Relaxed crystal structures

LiCuCN2 (Cmme), relaxed in r2SCAN:
{"group": "Cmme", "cell": {"a": 5.356, "b": 5.267, "c": 9.294}, "sites": [["Li", "4a", 0.25, 0, 0], ["Cu", "4d", 0, 0, 0.5], ["C", "4g", 0, 0.25, 0.2272], ["N", "4g", 0, 0.25, 0.0954], ["N", "4g", 0, 0.25, 0.3591]]}

Li4BN2(N3) (P2/m), relaxed in r2SCAN:
{"group": "P2/m", "cell": {"a": 6.088, "b": 3.606, "c": 5.46, "beta": 111.55}, "sites": [["Li", "2m", 0.193, 0, 0.6433], ["Li", "2n", 0.7631, 0.5, 0.6788], ["B", "1a", 0, 0, 0], ["N", "2m", 0.0923, 0, 0.2635], ["N", "1e", 0.5, 0.5, 0], ["N", "2n", 0.5764, 0.5, 0.2311]]}

Li2CN2 (P63/mmc), relaxed in r2SCAN:
{"group": "P6_3/mmc", "cell": {"a": 3.51, "c": 9.892}, "sites": [["Li", "4f", "1/3", "2/3", 0.578], ["C", "2c", "1/3", "2/3", 0.25], ["N", "4f", "1/3", "2/3", 0.3742]]}
